Relaxed structures: CdGeTeO6

In CdGeTeO6, every Ge atom was replaced by Si, Sn or Pb. Each began in the structure of CdGeTeO6, and the atoms and the lattice relaxed within its symmetry.

CdGeTeO6 (P312), relaxed in BEEF-vdW (VASP):
{"group": "P312", "cell": {"a": 5.134, "c": 4.987}, "sites": [["Cd", "1a", 0, 0, 0], ["Ge", "1d", "1/3", "2/3", 0.5], ["O", "6l", 0.0039, 0.3742, 0.7154], ["Te", "1f", "2/3", "1/3", 0.5]]}

CdGeTeO6 (P312), relaxed in LAK (VASP):
{"group": "P312", "cell": {"a": 5.098, "c": 4.909}, "sites": [["Cd", "1a", 0, 0, 0], ["Ge", "1d", "1/3", "2/3", 0.5], ["O", "6l", 0.0024, 0.3732, 0.7154], ["Te", "1f", "2/3", "1/3", 0.5]]}

CdGeTeO6 (P312), relaxed in r2SCAN0 (VASP):
{"group": "P312", "cell": {"a": 5.005, "c": 4.865}, "sites": [["Cd", "1a", 0, 0, 0], ["Ge", "1d", "1/3", "2/3", 0.5], ["O", "6l", 0.0027, 0.3725, 0.7134], ["Te", "1f", "2/3", "1/3", 0.5]]}

CdSiTeO6 (P312), relaxed in PBEsol (our DFT code):
{"group": "P312", "cell": {"a": 4.939, "c": 4.86}, "sites": [["Cd", "1a", 0, 0, 0], ["O", "6l", 0.0203, 0.3837, 0.7124], ["Si", "1d", "1/3", "2/3", 0.5], ["Te", "1f", "2/3", "1/3", 0.5]]}

CdSiTeO6 (P312), relaxed in r2SCAN (our DFT code):
{"group": "P312", "cell": {"a": 4.926, "c": 4.881}, "sites": [["Cd", "1a", 0, 0, 0], ["O", "6l", 0.0192, 0.3835, 0.7098], ["Si", "1d", "1/3", "2/3", 0.5], ["Te", "1f", "2/3", "1/3", 0.5]]}

CdSiTeO6 (P312), relaxed in BEEF-vdW (VASP):
{"group": "P312", "cell": {"a": 4.994, "c": 4.987}, "sites": [["Cd", "1a", 0, 0, 0], ["O", "6l", 0.0201, 0.3854, 0.7083], ["Si", "1d", "1/3", "2/3", 0.5], ["Te", "1f", "2/3", "1/3", 0.5]]}

CdSiTeO6 (P312), relaxed in LAK (VASP):
{"group": "P312", "cell": {"a": 4.95, "c": 4.922}, "sites": [["Cd", "1a", 0, 0, 0], ["O", "6l", 0.0191, 0.3848, 0.7079], ["Si", "1d", "1/3", "2/3", 0.5], ["Te", "1f", "2/3", "1/3", 0.5]]}

CdSiTeO6 (P312), relaxed in r2SCAN0 (VASP):
{"group": "P312", "cell": {"a": 4.881, "c": 4.874}, "sites": [["Cd", "1a", 0, 0, 0], ["O", "6l", 0.0171, 0.3826, 0.7073], ["Si", "1d", "1/3", "2/3", 0.5], ["Te", "1f", "2/3", "1/3", 0.5]]}

CdSnTeO6 (P312), relaxed in BEEF-vdW (VASP):
{"group": "P312", "cell": {"a": 5.371, "c": 4.932}, "sites": [["Cd", "1a", 0, 0, 0], ["O", "6l", 0.3753, 0.0183, 0.7223], ["Sn", "1d", "1/3", "2/3", 0.5], ["Te", "1f", "2/3", "1/3", 0.5]]}

CdSnTeO6 (P312), relaxed in LAK (VASP):
{"group": "P312", "cell": {"a": 5.319, "c": 4.838}, "sites": [["Cd", "1a", 0, 0, 0], ["O", "6l", 0.3755, 0.0184, 0.7221], ["Sn", "1d", "1/3", "2/3", 0.5], ["Te", "1f", "2/3", "1/3", 0.5]]}

CdSnTeO6 (P312), relaxed in r2SCAN0 (VASP):
{"group": "P312", "cell": {"a": 5.243, "c": 4.79}, "sites": [["Cd", "1a", 0, 0, 0], ["O", "6l", 0.3751, 0.0199, 0.7208], ["Sn", "1d", "1/3", "2/3", 0.5], ["Te", "1f", "2/3", "1/3", 0.5]]}

CdPbTeO6 (P312), relaxed in BEEF-vdW (VASP):
{"group": "P312", "cell": {"a": 5.511, "c": 4.903}, "sites": [["Cd", "1a", 0, 0, 0], ["O", "6l", 0.3778, 0.032, 0.7272], ["Pb", "1d", "1/3", "2/3", 0.5], ["Te", "1f", "2/3", "1/3", 0.5]]}

CdPbTeO6 (P312), relaxed in LAK (VASP):
{"group": "P312", "cell": {"a": 5.466, "c": 4.804}, "sites": [["Cd", "1a", 0, 0, 0], ["O", "6l", 0.3781, 0.0332, 0.7278], ["Pb", "1d", "1/3", "2/3", 0.5], ["Te", "1f", "2/3", "1/3", 0.5]]}

CdPbTeO6 (P312), relaxed in r2SCAN0 (VASP):
{"group": "P312", "cell": {"a": 5.365, "c": 4.757}, "sites": [["Cd", "1a", 0, 0, 0], ["O", "6l", 0.3772, 0.0318, 0.7249], ["Pb", "1d", "1/3", "2/3", 0.5], ["Te", "1f", "2/3", "1/3", 0.5]]}

CdSnTeO6 (P312), held on the lattice of CdGeTeO6, relaxed in HSE06 (our DFT code):
{"group": "P312", "cell": {"a": 5.038, "c": 4.911}, "sites": [["Cd", "1a", 0, 0, 0], ["O", "6l", 0.3687, 0.0178, 0.7232], ["Sn", "1d", "1/3", "2/3", 0.5], ["Te", "1f", "2/3", "1/3", 0.5]]}

CdSnTeO6 (P312), held on the lattice of CdGeTeO6, relaxed in PBEsol (our DFT code):
{"group": "P312", "cell": {"a": 5.066, "c": 4.856}, "sites": [["Cd", "1a", 0, 0, 0], ["O", "6l", 0.368, 0.0165, 0.7294], ["Sn", "1d", "1/3", "2/3", 0.5], ["Te", "1f", "2/3", "1/3", 0.5]]}

CdSnTeO6 (P312), held on the lattice of CdGeTeO6, relaxed in r2SCAN (our DFT code):
{"group": "P312", "cell": {"a": 5.05, "c": 4.876}, "sites": [["Cd", "1a", 0, 0, 0], ["O", "6l", 0.3685, 0.0172, 0.7263], ["Sn", "1d", "1/3", "2/3", 0.5], ["Te", "1f", "2/3", "1/3", 0.5]]}

CdSnTeO6 (P312), held on the lattice of CdGeTeO6, relaxed in BEEF-vdW (VASP):
{"group": "P312", "cell": {"a": 5.135, "c": 4.988}, "sites": [["Cd", "1a", 0, 0, 0], ["O", "6l", 0.3702, 0.0173, 0.725], ["Sn", "1d", "1/3", "2/3", 0.5], ["Te", "1f", "2/3", "1/3", 0.5]]}

CdSnTeO6 (P312), held on the lattice of CdGeTeO6, relaxed in LAK (VASP):
{"group": "P312", "cell": {"a": 5.097, "c": 4.908}, "sites": [["Cd", "1a", 0, 0, 0], ["O", "6l", 0.3707, 0.0176, 0.7241], ["Sn", "1d", "1/3", "2/3", 0.5], ["Te", "1f", "2/3", "1/3", 0.5]]}

CdSnTeO6 (P312), held on the lattice of CdGeTeO6, relaxed in r2SCAN0 (VASP):
{"group": "P312", "cell": {"a": 5.006, "c": 4.865}, "sites": [["Cd", "1a", 0, 0, 0], ["O", "6l", 0.3694, 0.0189, 0.7233], ["Sn", "1d", "1/3", "2/3", 0.5], ["Te", "1f", "2/3", "1/3", 0.5]]}
